Relaxed structures: amorphous SiO2/HfO2 with an oxide layer of 75% Ti and 25% Nd

Each slab has the added oxide between SiO2 below and HfO2 above. Learned potentials melted, quenched and relaxed it. DFT then relaxed only its middle, for up to 12 steps.

A slab (Hf24Nd2O111Si24Ti6), relaxed in r2SCAN:
167
Lattice="10.5 0 0 0 10.5 0 0 0 29" pbc="T T F"
O 9.397 2.346 5.284
O 0.727 4.237 5.317
O 8.346 4.826 5.291
Si 9.644 3.925 5.686
O 1.41 1.772 5.753
O 10.32 10.194 5.775
O 6.551 6.678 5.897
O 3.377 3.662 5.961
Si 10.37 1.303 6.07
Si 1.814 3.294 6.164
O 2.364 9.515 6.279
Si 7.235 5.285 6.407
O 4.699 8.564 6.503
O 6.019 4.172 6.552
Si 0.819 9.331 6.729
O 4.219 6.012 6.822
Si 4.443 4.417 6.945
Si 5.361 7.169 6.889
O 0.429 7.787 7.058
O 9.6 4.135 7.272
Si 3.451 9.07 7.407
O 9.992 1.498 7.651
O 1.483 3.366 7.762
O 7.773 5.666 7.917
O 2.749 7.837 8.245
O 0.869 9.965 8.229
Si 0.24 4.218 8.391
Si 1.226 7.245 8.406
O 5.928 7.349 8.417
O 4.053 10.207 8.41
O 4.112 3.984 8.47
O 0.948 5.666 8.502
O 6.69 10.067 8.849
Si 10.428 0.563 8.905
O 5.454 1.842 9.01
Si 7.317 6.762 8.992
O 8.292 8.038 9.235
Si 5.294 0.267 9.258
Si 4.47 2.947 9.675
O 9.162 10.46 9.689
O 10.181 3.776 9.83
O 0.638 7.896 9.752
Si 7.89 9.504 9.767
O 0.748 1.408 9.992
O 3.193 2.113 10.23
O 7.194 6.021 10.394
O 2.231 10.015 10.669
Si 2.08 1.126 10.874
O 5.274 3.582 10.931
Si 1.404 8.663 10.944
O 5.044 10.492 10.852
O 7.368 9.529 11.345
O 2.504 7.633 11.428
Si 10.089 3.593 11.46
O 4.21 5.76 11.636
Si 7.855 5.805 11.849
O 9.036 4.747 11.884
Si 5.805 9.549 11.912
O 5.077 8.133 12.031
O 0.143 8.938 11.955
O 9.633 2.178 12.119
O 1.013 3.868 12.217
Si 5.184 4.604 12.185
Si 3.776 7.168 12.255
O 8.472 7.216 12.38
O 1.97 1.346 12.466
O 6.602 5.229 12.686
Si 9.87 7.871 12.912
O 0.368 6.66 13.268
O 5.929 10.152 13.405
Nd 8.737 0.645 13.494
O 4.529 3.993 13.514
Ti 1.187 2.587 13.594
O 3.3 7.077 13.779
O 7.104 2.208 13.918
O 9.519 8.816 14.178
O 10.29 3.805 14.57
Ti 0.196 5.576 14.699
O 0.16 1.404 14.824
O 2.384 3.137 14.816
Si 5.791 9.739 15
Ti 3.919 4.141 15.199
O 4.661 8.702 15.424
O 7.267 9.216 15.364
O 9.155 6.213 15.476
Ti 3.183 7.544 15.536
Ti 6.788 2.375 15.594
O 5.555 0.654 15.784
O 1.611 5.906 15.769
O 1.932 8.749 15.814
O 8.364 1.191 15.938
O 4.455 5.834 15.877
Ti 9.719 2.665 16.009
Hf 8.799 8.181 15.991
O 5.182 3.255 16.072
O 8.138 3.704 16.173
Nd 1.517 0.105 17.083
O 10.395 4.163 17.297
O 9.672 9.448 17.262
O 7.515 7.303 17.358
Hf 8.519 5.36 17.488
O 10.156 1.636 17.63
O 3.2 1.7 17.552
O 3.081 4.378 17.578
O 10.168 6.795 17.722
O 3.047 6.997 17.665
Hf 4.953 0.708 17.796
O 6.751 1.937 17.788
O 6.595 4.936 17.936
Hf 1.4 5.595 17.883
Hf 4.7 5.592 17.893
Hf 8.307 0.446 18.051
O 3.755 9.671 18.127
O 6.503 9.85 18.181
O 1.299 9.327 19.007
Hf 3.082 2.943 19.155
Hf 10.297 2.941 19.218
O 8.583 4.135 19.172
Hf 6.938 8.116 19.159
Hf 10.138 8.2 19.193
Hf 3.008 8.256 19.231
Hf 6.67 3.291 19.262
O 1.387 4.207 19.406
O 4.795 4.182 19.429
O 5.021 7.144 19.425
O 8.544 9.421 19.495
O 4.924 1.637 19.636
O 8.506 1.636 19.677
O 1.449 1.675 19.677
O 8.457 6.846 19.708
O 1.425 6.856 19.66
O 3.207 2.799 21.305
O 6.707 2.8 21.305
O 10.201 2.803 21.307
O 3.206 8.05 21.317
O 6.708 8.052 21.318
O 10.2 8.054 21.319
O 3.209 0.272 21.502
O 6.71 0.272 21.505
O 10.208 0.274 21.505
O 3.209 5.525 21.508
O 6.711 5.525 21.51
O 10.209 5.527 21.512
Hf 1.459 1.388 21.788
Hf 4.96 1.387 21.788
Hf 8.458 1.39 21.791
Hf 1.459 6.64 21.802
Hf 4.961 6.639 21.802
Hf 8.459 6.643 21.805
Hf 3.209 4.05 22.891
Hf 6.71 4.049 22.893
Hf 10.209 4.051 22.894
Hf 3.209 9.306 22.897
Hf 6.709 9.305 22.9
Hf 10.208 9.307 22.901
O 1.458 2.757 23.259
O 4.959 2.756 23.26
O 8.457 2.757 23.265
O 1.462 5.197 23.325
O 4.959 5.196 23.324
O 8.461 5.198 23.326
O 1.456 8.011 23.272
O 4.958 8.01 23.274
O 8.456 8.011 23.28
O 1.46 10.453 23.319
O 4.958 10.452 23.32
O 8.459 10.454 23.322

A slab (Hf24Nd2O111Si24Ti6), relaxed in r2SCAN:
167
Lattice="10.5 0 0 0 10.5 0 0 0 29" pbc="T T F"
O 6.332 1.3 5.132
O 9.19 0.723 5.153
O 3.861 0.31 5.296
O 1.359 10.039 5.379
O 3.289 8.157 5.559
O 3.444 5.372 5.712
Si 7.74 1.018 5.906
Si 2.856 9.693 5.941
Si 10.483 0.13 6.024
Si 4.929 1.329 5.986
O 4.402 2.863 6.066
Si 3.821 6.833 6.338
O 5.456 6.79 6.355
O 7.414 4.981 6.625
O 1.947 3.514 6.711
Si 3.469 4.04 6.661
O 8.003 7.577 6.721
O 7.447 10.14 6.688
O 0.426 1.409 6.894
O 7.867 2.301 6.893
O 9.841 3.925 6.859
O 9.927 9.384 6.897
Si 6.879 6.454 7.05
Si 0.567 2.962 7.285
Si 8.284 3.799 7.321
Si 8.409 9.022 7.326
O 5.157 0.792 7.519
O 3.045 9.826 7.572
O 3.082 6.84 7.816
O 3.98 4.497 8.166
O 5.314 8.679 8.34
Si 4.472 10.071 8.345
O 6.716 6.516 8.669
O 0.556 2.949 8.903
O 8.104 3.951 8.913
O 8.279 9.181 8.918
Si 3.406 5.805 8.978
Si 5.696 7.511 9.423
O 2.014 5.549 9.722
O 4.47 6.572 9.948
O 4.182 10.383 9.877
Si 0.284 2.624 10.449
Si 8.014 3.323 10.399
Si 8.016 8.783 10.469
O 9.202 2.255 10.59
O 6.548 2.633 10.561
O 6.53 8.134 10.648
O 1.142 1.429 11.03
O 9.166 7.751 10.955
Si 1.528 5.322 11.239
O 0.544 4.044 11.262
O 3.96 2.342 11.38
O 7.968 10.078 11.453
Nd 2.834 0.207 11.555
O 8.138 4.324 11.668
Si 5.595 2.363 11.807
O 0.876 6.67 11.853
O 2.938 4.933 11.989
Si 9.933 7.313 12.322
Si 3.634 3.589 12.482
O 6.002 0.988 12.56
O 5.248 3.64 12.807
Si 7.202 10.381 12.839
O 1.978 9.171 13.005
O 9.258 6.117 13.14
Si 8.657 4.642 13.175
O 9.808 8.569 13.333
O 6.515 9.034 13.463
O 2.685 2.903 13.607
O 9.748 3.604 13.858
O 8.195 0.375 14.012
O 7.398 4.729 14.187
O 4.21 9.716 14.418
Ti 2.352 9.043 14.689
Si 5.605 8.929 14.794
Ti 9.693 9.688 14.792
O 3.466 4.982 14.966
Si 2.94 3.47 15.137
O 6.704 2.318 15.337
O 5.452 7.463 15.404
Ti 10.239 3.101 15.554
O 2.803 7.508 15.629
O 0.695 9.182 15.568
O 9.687 1.4 15.713
O 4.036 2.432 15.706
O 2.508 0.168 15.836
Ti 7.076 4.008 15.791
O 6.01 10.075 15.947
Ti 4.202 0.66 15.977
O 1.566 3.495 16.002
Ti 4.093 6.3 16.093
Hf 7.724 0.882 16.191
O 8.656 9.442 16.215
O 8.96 4.084 16.383
O 5.601 4.805 16.445
O 4.237 0.432 17.791
O 3.606 5.633 17.82
Nd 1.882 9.428 17.89
O 7.242 2.809 17.962
O 7.327 0.231 18.087
O 10.481 0.202 18.107
O 4.037 8.227 18.093
O 0.23 2.886 18.218
O 0.265 5.374 18.189
O 0.04 8.058 18.178
O 3.734 3.101 18.325
O 7.318 5.317 18.307
O 7.229 8.171 18.296
Hf 1.918 4.167 18.51
Hf 5.477 4.279 18.477
Hf 9.013 9.369 18.534
Hf 9.066 4.26 18.563
Hf 5.617 9.414 18.555
O 2.113 0.512 19.596
Hf 0.244 1.468 19.671
Hf 3.783 1.602 19.696
Hf 7.278 1.594 19.717
Hf 0.295 6.805 19.713
Hf 3.696 6.949 19.682
O 5.378 5.726 19.84
Hf 7.279 6.771 19.754
O 5.52 0.419 19.942
O 2.095 5.633 19.891
O 8.937 0.384 20.026
O 9.056 5.682 20.032
O 8.938 2.942 20.132
O 5.606 2.979 20.123
O 2.016 8.163 20.092
O 1.957 2.961 20.169
O 5.491 8.224 20.209
O 8.988 8.174 20.208
O 0.255 1.805 21.83
O 3.751 1.806 21.832
O 7.254 1.805 21.831
O 0.255 7.056 21.834
O 3.752 7.055 21.835
O 7.251 7.057 21.835
O 0.252 4.327 22.023
O 3.753 4.328 22.027
O 7.253 4.328 22.026
O 0.253 9.577 22.025
O 3.756 9.58 22.024
O 7.252 9.577 22.029
Hf 2.002 3.209 22.316
Hf 5.502 3.21 22.316
Hf 9.003 3.209 22.315
Hf 2.004 8.46 22.318
Hf 5.502 8.458 22.321
Hf 9.003 8.459 22.32
Hf 0.254 0.544 23.412
Hf 3.754 0.544 23.413
Hf 7.253 0.543 23.414
Hf 0.253 5.793 23.413
Hf 3.752 5.793 23.416
Hf 7.253 5.793 23.414
O 2.002 1.833 23.788
O 5.504 1.828 23.783
O 9.003 1.829 23.784
O 2 4.642 23.842
O 5.504 4.638 23.845
O 9.003 4.64 23.843
O 2.003 7.084 23.791
O 5.5 7.079 23.791
O 9.003 7.08 23.788
O 2.004 9.894 23.841
O 5.502 9.887 23.85
O 9.004 9.89 23.846

A slab (Hf24Nd2O111Si24Ti6), relaxed in r2SCAN:
167
Lattice="10.5 0 0 0 10.5 0 0 0 29" pbc="T T F"
O 3.067 4.83 5.24
O 4.667 7.1 5.308
O 5.625 4.54 5.36
O 2.52 8.545 5.435
O 5.421 1.825 5.621
O 1.335 2.779 5.649
O 0.708 10.421 5.692
Si 4.436 5.567 5.754
O 0.04 7.7 5.77
O 4.965 9.688 5.753
O 9.241 5.176 5.88
Si 4.02 8.399 6.044
O 3.071 0.876 6.141
O 7.597 3.036 6.119
Si 5.995 3.208 6.225
Si 1.106 8.886 6.152
Si 1.522 1.25 6.255
Si 2.011 4.146 6.282
Si 4.64 0.647 6.386
Si 10.241 6.297 6.548
O 1.077 5.396 6.736
Si 8.636 4.002 6.85
O 4.352 5.691 7.375
O 9.753 3.099 7.591
O 2.792 3.655 7.635
O 5.402 3.393 7.749
O 3.855 8.33 7.674
O 1.115 1.322 7.8
O 1.316 8.785 7.779
O 5.012 0.699 7.971
O 7.817 4.798 8.006
O 9.558 6.74 7.967
Si 4.153 4.334 8.234
Si 10.461 2.067 8.608
Si 2.661 8.774 8.696
Si 8.626 5.834 8.936
O 2.954 10.233 9.297
Si 4.272 0.666 9.409
O 9.432 1.177 9.44
O 3.777 4.996 9.618
O 0.998 2.756 9.793
O 3.629 2.111 9.858
O 9.582 4.904 9.891
O 2.479 7.789 9.935
O 7.448 6.388 9.965
O 5.233 0.127 10.568
Si 2.317 2.565 10.715
Si 9.158 1.204 11.054
Si 3.874 5.111 11.202
O 7.582 1.095 11.251
Si 9.527 4.343 11.431
O 5.47 4.849 11.41
Si 6.853 5.758 11.389
Si 2.511 7.885 11.548
O 9.556 2.676 11.644
O 2.87 3.869 11.626
O 9.878 10.377 11.673
O 3.261 6.456 11.898
O 1.987 1.59 12.014
O 8.058 4.852 11.983
O 0.987 8.175 12.043
Ti 6.178 0.438 12.137
O 3.304 9.191 12.138
O 0.29 4.832 12.239
O 6.321 6.977 12.283
Si 10.474 9.268 12.713
Ti 3.121 0.344 12.912
O 4.673 1.363 12.855
O 6.38 9.384 12.976
O 9.356 8.33 13.411
Si 6.064 7.903 13.562
Nd 1.377 3.616 13.711
O 0.728 10.177 13.835
O 6.974 1.312 13.933
O 6.441 4.14 14.302
Ti 5.582 2.662 14.402
O 4.678 7.933 14.388
O 3.8 3.206 14.631
O 3.118 0.112 14.664
O 7.179 7.467 14.657
Si 8.64 8.117 14.855
O 10.255 4.498 15.005
O 2.278 5.485 14.986
O 8.53 9.619 15.463
Ti 7.418 0.592 15.581
Ti 1.207 10.39 15.646
O 9.376 7.055 15.826
Nd 8.181 4.066 15.939
Hf 4.09 9.146 15.855
O 1.58 1.611 16.039
O 5.662 10.426 15.974
O 8.799 1.814 16.11
O 2.075 8.878 16.117
O 6.215 2.415 16.198
Hf 3.482 4.428 16.198
Hf 0.65 5.898 16.156
O 1.867 4.607 17.354
O 3.756 2.748 17.523
O 9.885 4.968 17.453
O 4.551 5.413 17.534
O 4.494 8.056 17.507
O 0.376 10.451 17.575
O 3.717 0.135 17.662
O 7.351 0.386 17.737
Hf 5.402 1.342 17.791
O 0.387 7.337 17.849
O 7.251 7.856 17.763
O 7.245 5.279 17.98
Hf 9.149 1.471 18.117
Hf 2.042 1.561 18.12
Hf 8.984 6.718 18.17
Ti 5.754 6.837 18.276
O 0.261 2.551 18.404
O 8.147 3.083 18.785
O 5.689 3.05 19.122
Hf 3.806 4.208 19.237
Hf 0.604 4.414 19.164
Hf 0.566 9.031 19.156
Hf 7.379 9.391 19.244
Si 6.957 4.138 19.282
Hf 3.868 9.213 19.257
O 2.291 8.153 19.439
O 9.12 8.282 19.455
O 2.108 0.174 19.64
O 5.604 0.194 19.574
O 2.316 2.94 19.581
O 9.059 0.251 19.69
O 2.253 5.478 19.729
O 5.657 8.056 19.68
O 5.749 5.388 19.752
O 9.376 5.532 19.76
O 0.426 4.293 21.328
O 3.923 4.291 21.33
O 7.423 4.292 21.328
O 0.425 9.543 21.326
O 3.923 9.541 21.328
O 7.425 9.542 21.325
O 0.426 1.569 21.521
O 3.925 1.569 21.522
O 7.424 1.568 21.52
O 0.425 6.819 21.522
O 3.925 6.817 21.525
O 7.426 6.818 21.521
Hf 2.174 0.456 21.811
Hf 5.674 0.455 21.81
Hf 9.175 0.456 21.81
Hf 2.174 5.705 21.813
Hf 5.675 5.704 21.813
Hf 9.175 5.705 21.812
Hf 0.426 3.041 22.911
Hf 3.925 3.04 22.912
Hf 7.425 3.04 22.911
Hf 0.425 8.292 22.911
Hf 3.926 8.291 22.912
Hf 7.426 8.291 22.909
O 2.176 1.893 23.336
O 5.675 1.895 23.335
O 9.174 1.893 23.334
O 2.172 4.335 23.288
O 5.674 4.337 23.287
O 9.175 4.334 23.284
O 2.175 7.144 23.337
O 5.676 7.146 23.335
O 9.175 7.144 23.336
O 2.173 9.586 23.285
O 5.676 9.586 23.284
O 9.173 9.585 23.282

A slab (Hf24Nd2O111Si24Ti6), relaxed in r2SCAN:
167
Lattice="10.5 0 0 0 10.5 0 0 0 29" pbc="T T F"
O 4.816 9.271 5.199
O 5.303 1.534 5.325
O 2.946 6.941 5.422
O 7.318 10.379 5.41
O 1.127 8.597 5.513
O 5.71 4.229 5.626
Si 5.718 0.02 5.773
O 1.994 0.681 5.842
O 5.503 6.865 5.907
Si 4.252 7.87 5.915
O 0.053 6.23 5.989
O 7.854 5.862 6.125
Si 1.434 7.113 6.108
O 9.991 10.393 6.116
Si 5.011 2.874 6.207
O 3.381 3.003 6.173
O 0.699 2.908 6.282
Si 1.025 9.971 6.341
Si 8.499 0.38 6.422
O 8.59 2.023 6.4
Si 6.28 5.552 6.413
Si 2.096 2.129 6.598
Si 9.253 5.872 6.957
Si 9.8 2.844 7.13
O 5.594 0.103 7.396
O 3.852 8.416 7.382
O 9.397 4.352 7.496
O 1.685 7.072 7.727
O 5.571 2.79 7.752
O 1.512 9.627 7.872
O 8.112 10.235 7.865
O 6.005 5.307 8.014
O 2.183 1.842 8.203
O 9.069 6.907 8.221
Si 2.499 8.381 8.263
O 10.091 1.973 8.466
Si 6.66 10.375 8.578
Si 5.738 3.947 8.891
Si 1.027 1.85 9.341
O 5.531 9.189 9.29
O 4.468 4.419 9.769
O 2.437 8.42 9.836
O 6.952 3.696 9.897
Si 9.048 6.965 9.867
O 7.271 0.213 10.095
O 1.452 0.492 10.132
O 7.858 8.046 10.093
O 8.936 5.387 10.228
O 1.092 3.032 10.419
O 4.477 7.036 10.734
Si 4.938 8.62 10.697
Si 2.147 9.71 10.784
O 10.18 7.536 10.917
Si 7.858 4.489 11.01
Si 4.062 5.427 11.005
Si 7.552 9.355 11.024
O 2.506 5.053 11.229
O 3.744 9.732 11.309
Si 1.991 3.546 11.705
O 6.14 8.95 11.762
O 8.37 3.237 11.89
O 7.2 5.586 12.017
O 1.139 9.379 11.955
O 3.115 2.442 12.088
O 8.824 9.502 12.052
Si 10.239 8.575 12.201
O 4.772 4.934 12.359
O 6.715 1.159 12.963
O 1.015 3.797 12.97
Si 7.695 2.473 13.139
Nd 4.228 0.839 13.173
Ti 6.139 5.339 13.49
O 10.466 8.206 13.733
O 6.641 3.538 13.911
O 8.849 1.862 14.059
O 4.983 6.544 14.397
O 6.478 9.243 14.421
Ti 7.802 0.107 14.455
Si 0.979 4.187 14.542
O 2.301 10.483 14.508
O 9.989 4.739 14.877
O 2.095 5.316 14.881
O 7.366 6.201 14.857
Ti 0.767 9.472 15.043
O 9.375 10.106 15.134
O 4.361 1.628 15.303
Ti 6.268 7.772 15.429
O 1.182 2.833 15.457
O 7.187 1.056 15.852
Hf 6.011 2.76 15.945
Ti 8.624 5.253 15.946
Hf 3.625 5.981 15.882
O 4.577 4.264 16.046
Hf 2.49 1.44 16.18
O 7.875 3.659 16.282
O 1.282 8.344 16.314
O 0.805 0.325 16.546
Nd 9.453 1.814 16.538
O 4.602 7.896 16.484
O 7.427 8.1 16.741
O 9.375 5.672 17.501
O 2.936 0.047 17.773
O 5.747 2.537 17.844
O 2.989 5.588 17.794
O 2.859 2.591 17.866
O 5.935 5.264 17.984
O 6.144 10.39 18.021
Hf 4.502 9.152 18.125
Hf 1.086 9.271 18.175
O 9.553 9.993 18.273
Hf 4.368 4.015 18.372
Hf 7.714 9.064 18.486
O 0.179 2.033 18.685
O 8.132 1.932 18.896
O 2.887 8.27 18.935
O 0.563 7.49 19.064
O 5.801 8.082 19.138
Hf 9.658 6.008 19.44
Hf 2.85 1.29 19.526
Hf 6.224 1.324 19.48
Hf 2.409 6.429 19.543
O 8.197 7.427 19.464
Ti 9.594 1.029 19.594
Hf 6.397 6.234 19.579
O 4.435 2.569 19.914
O 1.121 10.448 19.947
O 4.39 10.483 19.94
O 0.936 5.105 20.025
O 4.333 5.365 20.016
O 7.963 4.987 20.072
O 7.752 10.339 20.114
O 2.672 1.095 21.664
O 6.168 1.092 21.665
O 9.673 1.091 21.67
O 2.675 6.345 21.671
O 6.17 6.342 21.674
O 9.67 6.341 21.674
O 2.667 3.818 21.866
O 6.169 3.817 21.865
O 9.673 3.814 21.865
O 2.668 9.07 21.869
O 6.171 9.064 21.864
O 9.67 9.066 21.861
Hf 0.92 4.93 22.158
Hf 4.419 4.932 22.159
Hf 7.922 4.931 22.156
Hf 0.919 10.181 22.151
Hf 4.421 10.179 22.152
Hf 7.92 10.18 22.151
Hf 6.168 2.344 23.249
Hf 2.669 2.342 23.251
Hf 9.67 2.345 23.252
Hf 2.67 7.595 23.256
Hf 6.171 7.593 23.256
Hf 9.67 7.597 23.253
O 0.927 1.049 23.624
O 4.421 1.049 23.623
O 7.913 1.052 23.621
O 0.926 6.302 23.628
O 4.42 6.299 23.633
O 7.922 6.301 23.629
O 0.918 3.489 23.684
O 4.416 3.489 23.68
O 7.921 3.491 23.676
O 0.916 8.742 23.678
O 4.421 8.739 23.677
O 7.921 8.743 23.677

A slab (Hf24Nd2O111Si24Ti6), relaxed in r2SCAN:
167
Lattice="10.5 0 0 0 10.5 0 0 0 29" pbc="T T F"
O 3.835 1.949 5.208
O 5.42 7.312 5.206
O 4.566 9.791 5.29
O 7.179 9.641 5.368
O 4.214 4.76 5.455
O 2.009 0.063 5.641
O 2.869 7.014 5.745
O 0.617 8.298 5.698
O 9.753 10.49 5.699
O 0.619 5.64 5.834
Si 5.799 8.831 5.772
Si 3.579 0.453 5.851
Si 4.319 6.324 5.95
O 7.817 1.751 6.057
Si 3.627 3.347 6.053
Si 8.202 0.136 6.18
O 2.006 3.444 6.231
Si 0.658 9.84 6.196
O 9.778 3.491 6.341
Si 1.352 7.005 6.294
Si 0.667 4.243 6.664
Si 8.435 2.931 7.042
O 3.978 0.544 7.429
O 4.425 3.103 7.449
O 5.976 8.555 7.365
O 7.401 4.099 7.564
O 4.625 6.351 7.552
O 0.725 9.852 7.805
O 8.092 10.269 7.774
O 1.272 7.04 7.927
Si 4.677 1.736 8.287
O 0.771 4.534 8.262
O 8.822 2.155 8.408
Si 5.634 7.336 8.379
O 6.238 1.427 8.611
Si 7.788 0.97 8.823
O 6.863 6.361 8.828
Si 1.503 5.787 8.947
Si 7.255 4.826 9.055
O 2.933 5.037 9.198
Si 0.952 9.383 9.382
O 3.772 2.032 9.607
O 4.958 8.139 9.587
O 2.345 8.517 9.849
O 10.147 8.481 9.847
O 5.938 4.327 9.922
O 8.661 4.816 9.853
O 0.938 0.258 10.194
O 0.714 6.053 10.283
O 7.968 0.632 10.385
Ti 4.223 4.766 10.425
Nd 1.709 2.3 10.626
Si 3.712 8.022 10.603
Si 9.914 5.198 10.869
O 3.892 6.437 11.079
O 0.064 3.844 11.389
Si 9.677 8.094 11.366
O 9.354 6.533 11.711
O 3.592 3.643 11.827
O 8.328 8.942 11.77
Si 8.221 0.059 11.868
O 4.037 8.923 11.91
O 0.389 8.756 12.284
O 9.651 0.594 12.452
O 1.773 0.867 12.57
Si 0.523 10.3 12.745
O 7.119 0.566 12.959
O 5.878 2.86 13.018
Si 4.396 3.466 13.225
Si 3.981 8.7 13.51
O 2.703 7.684 13.75
Si 6.851 1.887 13.884
O 4.526 4.94 13.869
O 5.257 7.876 14.145
O 3.614 2.439 14.248
O 3.624 10.117 14.22
O 8.242 2.617 14.274
Ti 2.323 0.987 14.411
O 0.81 10.137 14.393
O 0.815 2.255 14.889
O 1.202 5.831 15.017
Ti 5.197 6.196 14.969
Si 2.301 6.998 15.128
O 6.077 1.589 15.322
Ti 9.674 2.518 15.437
O 9.54 7.775 15.41
O 9.243 0.674 15.823
O 9.269 4.671 15.762
O 6.582 5.439 15.772
Ti 10.185 6.189 16.02
O 3.617 6.538 15.989
O 1.599 8.119 16.149
Hf 10.306 9.476 16.062
Ti 4.378 2.109 16.192
O 2.792 1.047 16.306
O 3.72 3.649 16.834
O 9.208 2.792 17.344
Hf 7.789 4.621 17.302
Nd 7.503 0.944 17.412
O 0.94 6.014 17.739
O 8.966 6.447 17.67
O 8.967 9.29 17.711
O 4.814 1.235 17.77
O 6.553 3.114 17.833
O 0.936 9.852 17.837
O 6.351 9.448 17.932
Hf 2.168 7.889 18.104
O 1.441 2.67 18.165
Hf 2.418 4.493 18.183
O 6.517 6.136 18.166
Hf 2.462 0.809 18.387
Hf 7.555 7.889 18.403
O 3.419 9.364 18.514
O 3.378 6.447 18.701
O 9.079 0.986 19.319
Hf 10.181 2.7 19.279
O 9.019 4.423 19.28
Hf 5.261 2.629 19.441
O 3.863 4.14 19.476
Hf 10.12 6.1 19.459
Hf 10.081 9.752 19.465
Hf 5.117 9.915 19.464
Hf 5.13 5.919 19.561
O 1.018 7.916 19.773
O 1.036 0.808 19.928
O 6.404 0.946 19.926
O 3.761 1.08 19.888
O 1.047 4.536 19.896
O 6.011 7.925 19.938
O 8.909 7.896 19.874
O 6.291 4.355 20.064
O 5.122 2.675 21.594
O 10.377 2.659 21.595
O 5.126 6.165 21.594
O 10.381 6.162 21.597
O 5.124 9.663 21.587
O 10.374 9.668 21.59
O 2.401 2.669 21.794
O 7.651 2.669 21.789
O 2.404 6.166 21.79
O 7.656 6.163 21.784
O 2.401 9.668 21.782
O 7.648 9.664 21.793
Hf 1.286 0.917 22.076
Hf 6.538 0.917 22.076
Hf 1.288 4.417 22.081
Hf 6.535 4.417 22.079
Hf 1.288 7.918 22.074
Hf 6.537 7.912 22.075
Hf 3.872 2.669 23.18
Hf 9.122 2.664 23.177
Hf 3.873 6.168 23.18
Hf 9.121 6.163 23.177
Hf 3.872 9.667 23.17
Hf 9.124 9.664 23.175
O 5.164 0.919 23.542
O 10.415 0.912 23.549
O 5.166 7.918 23.547
O 10.415 7.919 23.544
O 2.725 0.915 23.601
O 7.975 0.918 23.603
O 2.724 4.42 23.611
O 5.166 4.42 23.554
O 7.974 4.417 23.605
O 10.415 4.413 23.551
O 2.725 7.921 23.601
O 7.975 7.91 23.603
